Relaxed structures from a DFT study of these cases:
- Mo(C6H6)2 adsorbed on hydroxylated monoclinic ZrO2(-111), with 4.5 bridging OH per nm²
- the reaction Mo(C6H6)2 → Mo(C6H6)* + C6H6 on hydroxylated monoclinic ZrO2(-111), with 4.5 bridging OH per nm²
- the reaction O-H* + Mo(C6H6)2 → O-Mo(C6H6)(C6H6·H)* on hydroxylated monoclinic ZrO2(-111), with 4.5 bridging OH per nm²

They can include metastable forms and reference structures, such as a clean host or a free molecule. Learned potentials proposed many of the starting structures, and made any amorphous part.

A slab (C6H18MoO78Zr36), relaxed in r2SCAN+rVV10 with the first 45 atoms held:
139
Lattice="11.9703 0 0 -4.9808 11.1149 0 0 0 30" pbc="T T F"
H 0.136 2.003 6.001
H 6.455 5.707 6.001
H 0.808 9.414 6
H 7.439 2.711 6.131
H 1.79 6.416 6.131
H -3.862 10.115 6.135
O -0.314 2.757 6.399
O 6.005 6.461 6.4
O 0.357 10.167 6.4
O 7.946 3.331 6.665
O 2.297 7.037 6.664
O -3.355 10.739 6.665
O 10.665 0.424 7.316
O 5.014 4.129 7.315
O -0.636 7.834 7.316
O 4.149 0.677 7.63
O 8.146 0.699 7.563
Zr 9.684 2.355 7.648
O -1.501 4.382 7.631
O 2.496 4.404 7.561
Zr 4.033 6.059 7.648
O -3.155 8.109 7.562
O 4.819 8.087 7.63
Zr -1.617 9.764 7.648
Zr 3.741 2.632 8.046
Zr -1.91 6.337 8.046
Zr 4.411 10.042 8.046
Zr 6.226 0.108 8.101
Zr 0.575 3.813 8.1
Zr 6.894 7.518 8.101
O 1.751 2.014 8.175
O 8.07 5.719 8.178
O 2.42 9.424 8.178
Zr 0.501 0.4 8.405
Zr 6.821 4.106 8.405
Zr 1.17 7.811 8.405
O 5.89 2.14 8.743
O 0.24 5.845 8.743
O 6.559 9.55 8.743
O -0.659 2.231 9.026
O 5.661 5.936 9.027
O 0.01 9.641 9.027
O 8.57 3.07 9.241
O 2.919 6.775 9.241
O -2.731 10.48 9.241
O 3.798 3.018 9.988
O -1.849 6.708 9.99
O 4.46 10.414 9.987
O 6.678 0.189 10.328
O 1.042 3.905 10.324
O 7.349 7.604 10.313
O 0.238 0.313 10.543
O 6.56 4.026 10.544
O 0.921 7.72 10.548
Zr -0.09 5.729 10.838
Zr 6.23 9.445 10.841
Zr 5.54 2.047 10.883
O 4.243 0.459 11.027
O -1.403 4.173 11.013
O 4.915 7.877 11.037
Zr -0.28 2.344 11.164
Zr 6.049 6.039 11.169
Zr 0.389 9.746 11.165
Zr 8.616 3.555 11.255
Zr 2.98 7.266 11.268
Zr -2.683 10.958 11.257
O 9.738 1.726 11.41
O 4.09 5.448 11.441
O -1.562 9.13 11.399
Zr 8.416 0.166 11.58
Zr 2.818 3.839 11.602
Zr -2.874 7.567 11.582
O 1.776 1.867 11.881
O 8.114 5.58 11.866
O 2.446 9.273 11.905
O 7.3 2.006 12.104
O 1.655 5.695 12.133
O -4.008 9.394 12.103
O -1.074 6.618 12.446
O 5.207 10.305 12.436
O 4.532 2.897 12.469
O -0.246 2.817 13.181
O 6.12 6.523 13.186
O 0.432 10.196 13.202
O 8.984 3.667 13.39
O -2.332 11.022 13.378
O 3.31 7.378 13.481
O 8.079 0.075 13.674
O 2.449 3.735 13.707
O -3.2 7.454 13.678
Zr 1.507 1.765 14.007
Zr 7.846 5.466 14.015
Zr 2.178 9.198 14.054
O 6.545 3.886 14.232
Zr 2.055 5.731 14.245
O 0.262 0.185 14.281
Zr 7.72 2.104 14.321
Zr -3.517 9.489 14.315
Zr -1.058 6.953 14.393
Zr 5.251 10.732 14.364
O 0.976 7.551 14.463
Zr 4.561 3.257 14.561
Zr 5.074 7.409 14.747
O 9.818 1.543 14.817
Zr -1.365 3.54 14.781
O 0.15 5.158 14.783
O -1.461 8.913 14.791
O 6.503 8.944 14.832
Zr -0.692 10.926 14.783
O 5.829 1.481 14.869
O 4.1 5.356 14.897
O 3.301 1.672 15.054
O -2.331 5.472 15.127
O 3.981 9.252 15.105
O 0.407 2.612 15.743
O 6.75 6.269 15.704
O 1.049 10.013 15.776
O 8.586 3.161 16.022
O -2.658 10.512 16.034
H 0.95 3.315 16.133
H 1.548 10.659 16.286
H 1.864 0.147 16.431
H 8.113 3.905 16.411
H 7.164 6.639 16.488
O 4.108 7.053 16.618
Mo 4.089 4.967 16.943
H 4.873 1.957 17.103
H 2.415 2.404 17.223
H 3.905 7.733 17.262
C 4.497 2.831 17.619
C 3.104 3.079 17.71
H 6.473 3.581 18.105
C 5.408 3.733 18.23
C 2.62 4.199 18.446
H 1.557 4.394 18.503
C 4.926 4.824 19.008
C 3.535 5.044 19.122
H 5.623 5.528 19.445
H 3.171 5.925 19.636

A slab (H12O78Zr36), relaxed in r2SCAN+rVV10 with the first 45 atoms held:
126
Lattice="11.9703 0 0 -4.9808 11.1149 0 0 0 30" pbc="T T F"
H 0.136 2.003 6.001
H 6.455 5.707 6.001
H 0.808 9.414 6
H 7.439 2.71 6.131
H 1.79 6.416 6.131
H -3.862 10.115 6.135
O -0.314 2.757 6.399
O 6.005 6.461 6.4
O 0.357 10.167 6.4
O 7.946 3.331 6.665
O 2.297 7.037 6.664
O -3.355 10.739 6.665
O 10.665 0.424 7.316
O 5.014 4.129 7.315
O -0.636 7.834 7.316
O 4.15 0.677 7.63
O 8.146 0.699 7.563
Zr 9.684 2.355 7.648
O -1.501 4.382 7.631
O 2.496 4.404 7.561
Zr 4.033 6.059 7.648
O -3.154 8.109 7.562
O 4.819 8.087 7.63
Zr -1.617 9.764 7.648
Zr 3.741 2.632 8.046
Zr -1.91 6.337 8.046
Zr 4.411 10.042 8.046
Zr 6.226 0.108 8.101
Zr 0.575 3.813 8.1
Zr 6.894 7.518 8.101
O 1.75 2.014 8.175
O 8.07 5.719 8.178
O 2.42 9.424 8.178
Zr 0.501 0.4 8.405
Zr 6.821 4.106 8.405
Zr 1.17 7.811 8.405
O 5.89 2.14 8.743
O 0.24 5.845 8.743
O 6.559 9.55 8.743
O -0.659 2.231 9.026
O 5.661 5.936 9.027
O 0.01 9.641 9.027
O 8.57 3.07 9.241
O 2.919 6.775 9.241
O -2.731 10.48 9.24
O 3.791 3.024 9.994
O -1.857 6.707 9.99
O 4.475 10.437 9.983
O 6.675 0.195 10.318
O 1.047 3.896 10.329
O 7.354 7.601 10.31
O 6.561 4.021 10.541
O 0.908 7.719 10.548
O 0.258 0.33 10.556
Zr -0.083 5.725 10.841
Zr 6.233 9.441 10.841
Zr 5.543 2.045 10.872
O 4.237 0.458 11.02
O -1.403 4.172 11.012
O 4.914 7.885 10.995
Zr 6.04 6.037 11.149
Zr -0.266 2.357 11.176
Zr 0.38 9.751 11.16
Zr 8.62 3.559 11.261
Zr 2.969 7.272 11.252
Zr -2.683 10.963 11.273
O 9.759 1.731 11.433
O 4.092 5.446 11.423
O -1.573 9.132 11.409
Zr 8.422 0.164 11.566
Zr 2.837 3.847 11.641
Zr -2.883 7.561 11.584
O 1.791 1.893 11.942
O 8.079 5.578 11.891
O 2.433 9.3 11.873
O 7.32 1.989 12.095
O 1.651 5.681 12.118
O -4.019 9.392 12.112
O -1.114 6.594 12.443
O 5.21 10.291 12.441
O 4.546 2.87 12.458
O -0.182 2.884 13.207
O 6.041 6.523 13.173
O 0.419 10.205 13.198
O 9.008 3.661 13.393
O 3.311 7.399 13.362
O -2.359 11.024 13.399
O 8.096 0.049 13.675
O -3.249 7.445 13.688
O 2.63 3.841 13.835
Zr 7.791 5.475 14.045
Zr 2.166 9.203 14.026
Zr 1.515 1.781 14.058
O 6.584 3.831 14.153
O 0.264 0.194 14.339
Zr 7.789 2.077 14.3
Zr 2.007 5.825 14.284
Zr -3.556 9.481 14.333
Zr -1.111 6.944 14.385
O 0.909 7.601 14.354
Zr 5.243 10.684 14.372
Zr 4.675 3.078 14.576
Zr 4.986 7.362 14.72
O 5.864 1.417 14.84
O 9.841 1.52 14.792
Zr -1.364 3.575 14.783
O 0.111 5.193 14.813
O -1.497 8.898 14.771
O 6.474 8.926 14.832
Zr -0.713 10.863 14.805
O 3.303 1.612 15.115
O -2.383 5.471 15.128
O 3.945 9.197 15.138
O 3.517 6.18 15.55
O 6.508 6.138 15.695
O 0.355 2.599 15.771
O 1.03 9.959 15.766
O 8.632 3.127 16.02
H 6.053 5.354 16.091
O -2.651 10.457 16.066
O 4.805 4.049 16.322
H 0.098 1.899 16.379
H 1.532 10.524 16.361
H 1.937 0.11 16.493
H 8.178 3.845 16.476
H 4.184 4.783 16.474

A slab (C12H24MoO78Zr36), relaxed in r2SCAN+rVV10 with the first 45 atoms held:
151
Lattice="11.9703 0 0 -4.9808 11.1149 0 0 0 30" pbc="T T F"
H 0.136 2.003 6.001
H 6.455 5.707 6.001
H 0.808 9.414 6
H 7.439 2.711 6.131
H 1.79 6.416 6.131
H -3.862 10.115 6.135
O -0.314 2.757 6.399
O 6.005 6.461 6.4
O 0.357 10.167 6.4
O 7.946 3.331 6.665
O 2.297 7.037 6.664
O -3.355 10.739 6.665
O 10.665 0.424 7.316
O 5.014 4.129 7.315
O -0.636 7.834 7.316
O 4.149 0.677 7.63
O 8.146 0.699 7.563
Zr 9.684 2.355 7.648
O -1.501 4.382 7.631
O 2.496 4.404 7.561
Zr 4.033 6.059 7.648
O -3.155 8.109 7.562
O 4.819 8.087 7.63
Zr -1.617 9.764 7.648
Zr 3.741 2.632 8.046
Zr -1.91 6.337 8.046
Zr 4.411 10.042 8.046
Zr 6.226 0.108 8.101
Zr 0.575 3.813 8.1
Zr 6.894 7.518 8.101
O 1.751 2.014 8.175
O 8.07 5.719 8.178
O 2.42 9.424 8.178
Zr 0.501 0.4 8.405
Zr 6.821 4.106 8.405
Zr 1.17 7.811 8.405
O 5.89 2.14 8.743
O 0.24 5.845 8.743
O 6.559 9.55 8.743
O -0.659 2.231 9.026
O 5.661 5.936 9.027
O 0.01 9.641 9.027
O 8.57 3.07 9.241
O 2.919 6.775 9.241
O -2.731 10.48 9.241
O 3.789 2.993 9.994
O -1.848 6.724 9.994
O 4.465 10.431 9.974
O 6.671 0.2 10.31
O 1.039 3.89 10.331
O 7.353 7.587 10.307
O 0.248 0.323 10.543
O 6.566 4.024 10.545
O 0.91 7.722 10.545
Zr 5.556 2.03 10.844
Zr 6.233 9.436 10.836
Zr -0.093 5.741 10.86
O -1.4 4.176 11.016
O 4.919 7.872 11.024
O 4.247 0.458 11.066
Zr -0.277 2.335 11.174
Zr 6.041 6.041 11.166
Zr 2.971 7.254 11.249
Zr 0.394 9.746 11.167
Zr 8.623 3.565 11.255
Zr -2.686 10.942 11.287
O 9.74 1.742 11.404
O 4.082 5.423 11.397
O -1.548 9.134 11.439
Zr 8.427 0.175 11.56
Zr 2.775 3.858 11.597
Zr -2.872 7.572 11.59
O 2.458 9.289 11.85
O 1.789 1.839 11.924
O 8.114 5.592 11.89
O 7.298 2.002 12.102
O 1.655 5.697 12.118
O -4.003 9.393 12.054
O 4.553 2.902 12.445
O 5.204 10.339 12.399
O -1.093 6.606 12.471
O -0.229 2.826 13.196
O 6.085 6.462 13.187
O 0.447 10.194 13.213
O 8.979 3.654 13.384
O 3.352 7.363 13.381
O -2.334 10.997 13.532
O 8.097 0.051 13.658
O 2.436 3.744 13.7
O -3.149 7.494 13.715
Zr 7.832 5.483 14.018
Zr 2.231 9.179 13.987
Zr 1.51 1.758 14.053
O 0.935 7.598 14.233
O 0.243 0.176 14.319
Zr 7.792 2.095 14.311
O 6.594 3.889 14.314
Zr 2.108 5.787 14.322
Zr 5.237 10.662 14.345
Zr 4.593 3.265 14.383
Zr -1.041 6.981 14.428
Zr -3.619 9.459 14.394
O 6.37 8.837 14.563
O 5.859 1.502 14.838
O 9.827 1.526 14.774
Zr -1.354 3.542 14.784
O 4.178 5.207 14.8
Zr 4.96 7.256 14.767
Zr -0.557 10.99 14.818
O 0.184 5.225 14.863
O 3.325 1.736 15.11
O -2.321 5.447 15.068
O -1.489 9.002 15.118
O 3.968 9.191 15.143
O 1.219 9.99 15.712
O 0.384 2.604 15.767
O 6.742 6.352 15.758
O 8.674 3.142 16.033
O 2.999 6.854 16.01
H 7.237 7.029 16.237
H 0.873 3.24 16.3
H 1.752 10.507 16.321
H 8.221 3.895 16.43
H 2.553 7.624 16.379
H 0.131 8.11 16.448
O -3.654 9.603 16.394
H -2.292 7.112 16.655
H 4.913 0.969 17.071
H 2.478 1.674 17.286
Mo -1.994 9.595 17.311
C -0.314 7.827 17.392
C -1.695 7.399 17.522
C 4.179 0.404 17.651
C 2.935 1.142 18.118
H 1.637 7.762 18.328
H 0.934 0.171 18.438
C 0.588 7.506 18.443
H 0.744 10.241 18.503
C 1.998 0.049 18.599
C -0.282 10.579 18.579
C -2.076 6.711 18.727
H 8.875 6.347 18.808
H 3.163 1.883 18.904
C -1.141 9.909 19.473
C -2.533 10.172 19.475
C 0.179 6.869 19.581
C -1.183 6.473 19.728
H -0.749 9.097 20.069
H -3.203 9.557 20.062
H 0.894 6.632 20.359
H -1.495 5.949 20.623

A slab (C12H24MoO78Zr36), relaxed in r2SCAN+rVV10 with the first 45 atoms held:
151
Lattice="11.9703 0 0 -4.9808 11.1149 0 0 0 30" pbc="T T F"
H 0.136 2.003 6.001
H 6.455 5.707 6.001
H 0.808 9.414 6
H 7.439 2.71 6.131
H 1.79 6.416 6.131
H -3.862 10.115 6.135
O -0.314 2.757 6.399
O 6.005 6.461 6.4
O 0.357 10.167 6.4
O 7.946 3.331 6.665
O 2.297 7.037 6.664
O -3.355 10.739 6.665
O 10.665 0.424 7.316
O 5.014 4.129 7.315
O -0.636 7.834 7.316
O 4.15 0.677 7.63
O 8.146 0.699 7.563
Zr 9.684 2.355 7.648
O -1.501 4.382 7.631
O 2.496 4.404 7.561
Zr 4.033 6.059 7.648
O -3.154 8.109 7.562
O 4.819 8.087 7.63
Zr -1.617 9.764 7.648
Zr 3.741 2.632 8.046
Zr -1.91 6.337 8.046
Zr 4.411 10.042 8.046
Zr 6.226 0.108 8.101
Zr 0.575 3.813 8.1
Zr 6.894 7.518 8.101
O 1.75 2.014 8.175
O 8.07 5.719 8.178
O 2.42 9.424 8.178
Zr 0.501 0.4 8.405
Zr 6.821 4.106 8.405
Zr 1.17 7.811 8.405
O 5.89 2.14 8.743
O 0.24 5.845 8.743
O 6.559 9.55 8.743
O -0.659 2.231 9.026
O 5.661 5.936 9.027
O 0.01 9.641 9.027
O 8.57 3.07 9.241
O 2.919 6.775 9.241
O -2.731 10.48 9.241
O 3.792 2.999 9.993
O -1.85 6.727 9.994
O 4.467 10.435 9.972
O 6.672 0.199 10.31
O 1.038 3.894 10.327
O 7.353 7.588 10.307
O 0.247 0.322 10.544
O 6.567 4.026 10.545
O 0.908 7.721 10.545
Zr 5.557 2.032 10.845
Zr 6.234 9.435 10.834
Zr -0.093 5.741 10.86
O -1.403 4.177 11.009
O 4.917 7.87 11.016
O 4.247 0.46 11.059
Zr -0.276 2.338 11.173
Zr 6.04 6.043 11.167
Zr 2.971 7.252 11.25
Zr 0.392 9.746 11.164
Zr 8.623 3.564 11.257
Zr -2.687 10.949 11.285
O 9.745 1.738 11.416
O 4.086 5.424 11.401
O -1.55 9.137 11.44
Zr 8.425 0.172 11.558
Zr 2.775 3.861 11.594
Zr -2.872 7.573 11.592
O 2.456 9.287 11.849
O 1.79 1.85 11.911
O 8.113 5.592 11.896
O 7.301 2.003 12.101
O 1.654 5.696 12.119
O -4.004 9.394 12.059
O 4.554 2.901 12.446
O 5.19 10.309 12.397
O -1.098 6.612 12.471
O -0.212 2.863 13.185
O 6.09 6.489 13.19
O 0.449 10.195 13.208
O 8.991 3.653 13.388
O 3.343 7.355 13.383
O -2.328 11.016 13.512
O 8.1 0.052 13.659
O 2.443 3.743 13.698
O -3.153 7.503 13.721
Zr 1.522 1.774 14.043
Zr 7.834 5.486 14.022
Zr 2.227 9.173 13.985
O 0.23 0.19 14.221
Zr 7.8 2.095 14.316
O 6.599 3.89 14.3
Zr 2.1 5.779 14.334
O 0.929 7.594 14.253
Zr 5.236 10.662 14.336
Zr 4.599 3.265 14.385
Zr -1.053 6.988 14.428
Zr -3.614 9.486 14.377
O 6.394 8.853 14.647
O 5.873 1.504 14.84
O 9.835 1.513 14.799
Zr -1.339 3.56 14.772
O 0.165 5.21 14.814
O 4.181 5.209 14.799
Zr 4.955 7.253 14.77
Zr -0.557 10.993 14.812
O 3.34 1.727 15.103
O -2.328 5.462 15.077
O -1.511 9.026 15.109
O 3.968 9.183 15.131
O 1.212 9.976 15.71
O 0.367 2.568 15.758
O 6.727 6.326 15.764
O 8.682 3.148 16.034
O 3 6.855 16.014
H 0.125 1.823 16.321
H 7.218 6.986 16.267
O -3.593 9.954 16.344
H 1.748 10.501 16.311
H 8.234 3.902 16.434
H 2.557 7.632 16.374
H 0.033 8.067 16.462
H -2.459 7.24 16.591
H 5.006 0.943 17.046
Mo -2.003 9.685 17.33
H 2.634 1.782 17.369
C -0.452 7.772 17.384
C -1.868 7.464 17.479
C 4.273 0.408 17.655
C 3.086 1.206 18.176
H 1.468 7.505 18.341
C 0.398 7.352 18.441
H 0.806 10.155 18.436
H 1.049 0.327 18.573
C -0.199 10.542 18.551
C 2.113 0.15 18.673
H 8.591 6.517 18.72
C -2.331 6.795 18.665
H 3.381 1.917 18.965
C -1.056 9.918 19.478
C -2.432 10.244 19.523
C -0.09 6.74 19.563
C -1.483 6.471 19.681
H -0.689 9.081 20.054
H -3.109 9.655 20.128
H 0.584 6.426 20.351
H -1.86 5.968 20.563

A slab (C12H24MoO78Zr36), relaxed in r2SCAN+rVV10 with the first 45 atoms held:
151
Lattice="11.9703 0 0 -4.9808 11.1149 0 0 0 30" pbc="T T F"
H 0.136 2.003 6.001
H 6.455 5.707 6.001
H 0.808 9.414 6
H 7.439 2.71 6.131
H 1.79 6.416 6.131
H -3.862 10.115 6.135
O -0.314 2.757 6.399
O 6.005 6.461 6.4
O 0.357 10.167 6.4
O 7.946 3.331 6.665
O 2.297 7.037 6.664
O -3.355 10.739 6.665
O 10.665 0.424 7.316
O 5.014 4.129 7.315
O -0.636 7.834 7.316
O 4.15 0.677 7.63
O 8.146 0.699 7.563
Zr 9.684 2.355 7.648
O -1.501 4.382 7.631
O 2.496 4.404 7.561
Zr 4.033 6.059 7.648
O -3.154 8.109 7.562
O 4.819 8.087 7.63
Zr -1.617 9.764 7.648
Zr 3.741 2.632 8.046
Zr -1.91 6.337 8.046
Zr 4.411 10.042 8.046
Zr 6.226 0.108 8.101
Zr 0.575 3.813 8.1
Zr 6.894 7.518 8.101
O 1.75 2.014 8.175
O 8.07 5.719 8.178
O 2.42 9.424 8.178
Zr 0.501 0.4 8.405
Zr 6.821 4.106 8.405
Zr 1.17 7.811 8.405
O 5.89 2.14 8.743
O 0.24 5.845 8.743
O 6.559 9.55 8.743
O -0.659 2.231 9.026
O 5.661 5.936 9.027
O 0.01 9.641 9.027
O 8.57 3.07 9.241
O 2.919 6.775 9.241
O -2.731 10.48 9.24
O 3.793 3.023 9.991
O -1.857 6.704 9.992
O 4.473 10.439 9.982
O 6.676 0.197 10.319
O 1.045 3.898 10.328
O 7.353 7.596 10.308
O 6.563 4.022 10.54
O 0.908 7.72 10.548
O 0.254 0.327 10.557
Zr -0.087 5.729 10.842
Zr 6.232 9.441 10.841
Zr 5.547 2.043 10.866
O 4.24 0.459 11.029
O -1.403 4.171 11.014
O 4.913 7.883 10.992
Zr 6.04 6.037 11.146
Zr -0.268 2.354 11.176
Zr 0.379 9.753 11.17
Zr 8.622 3.557 11.26
Zr 2.968 7.28 11.252
Zr -2.683 10.958 11.275
O 9.758 1.73 11.433
O 4.09 5.451 11.424
O -1.57 9.126 11.406
Zr 8.422 0.162 11.567
Zr 2.831 3.852 11.629
Zr -2.881 7.559 11.584
O 1.794 1.892 11.931
O 8.083 5.576 11.892
O 2.428 9.305 11.874
O 7.319 1.996 12.099
O 1.649 5.684 12.116
O -4.017 9.382 12.099
O 4.556 2.894 12.444
O 5.19 10.272 12.441
O -1.107 6.593 12.455
O -0.194 2.882 13.209
O 6.054 6.525 13.173
O 0.409 10.188 13.218
O 8.996 3.665 13.399
O 3.311 7.405 13.365
O -2.342 11.003 13.393
O 8.095 0.054 13.677
O -3.239 7.443 13.691
O 2.626 3.844 13.812
Zr 1.502 1.757 14.041
Zr 7.814 5.475 14.04
Zr 2.168 9.213 14.037
O 0.24 0.187 14.221
O 6.576 3.854 14.213
Zr 7.788 2.084 14.3
Zr 2.01 5.821 14.266
O 0.916 7.591 14.347
Zr -3.566 9.48 14.326
Zr -1.1 6.952 14.402
Zr 5.237 10.692 14.372
Zr 4.661 3.083 14.532
Zr 4.999 7.373 14.702
O 5.826 1.43 14.754
O 9.841 1.532 14.763
Zr -1.351 3.556 14.804
O -1.509 8.895 14.827
O 6.471 8.934 14.824
Zr -0.715 10.862 14.833
O 0.135 5.198 14.87
O 3.289 1.634 15.071
O -2.364 5.458 15.125
O 3.947 9.186 15.141
O 3.578 6.104 15.507
O 6.543 6.185 15.707
O 1.05 9.964 15.734
O 0.39 2.552 15.762
O 8.649 3.122 16.024
O -2.759 10.489 16.041
H 6.152 5.436 16.193
H 4.172 4.823 16.325
H 0.925 3.046 16.395
O 4.679 3.975 16.41
H 1.768 0.108 16.473
H 8.218 3.848 16.488
H 1.402 10.284 16.57
H 3.964 0.861 16.981
H 6.222 2.174 17.102
H 1.617 4.576 17.499
C 4.579 0.891 17.875
C 5.635 1.878 17.97
H 3.341 6.201 18.249
C 2.2 4.355 18.389
Mo 4.178 3.337 18.524
H 1.391 2.343 18.681
H -1.368 10.285 18.697
C 3.181 5.293 18.817
C -0.62 11.053 18.865
C 2.082 3.091 19.051
C 6.141 2.049 19.312
H 6.932 2.773 19.483
C 3.993 5.002 19.954
C 0.085 11.11 20.07
C 2.863 2.823 20.22
C 5.911 1.073 20.293
H 4.769 5.694 20.252
H 2.815 1.853 20.697
C 3.804 3.783 20.668
H -0.066 10.359 20.834
H 6.414 1.171 21.25
H 4.465 3.537 21.487
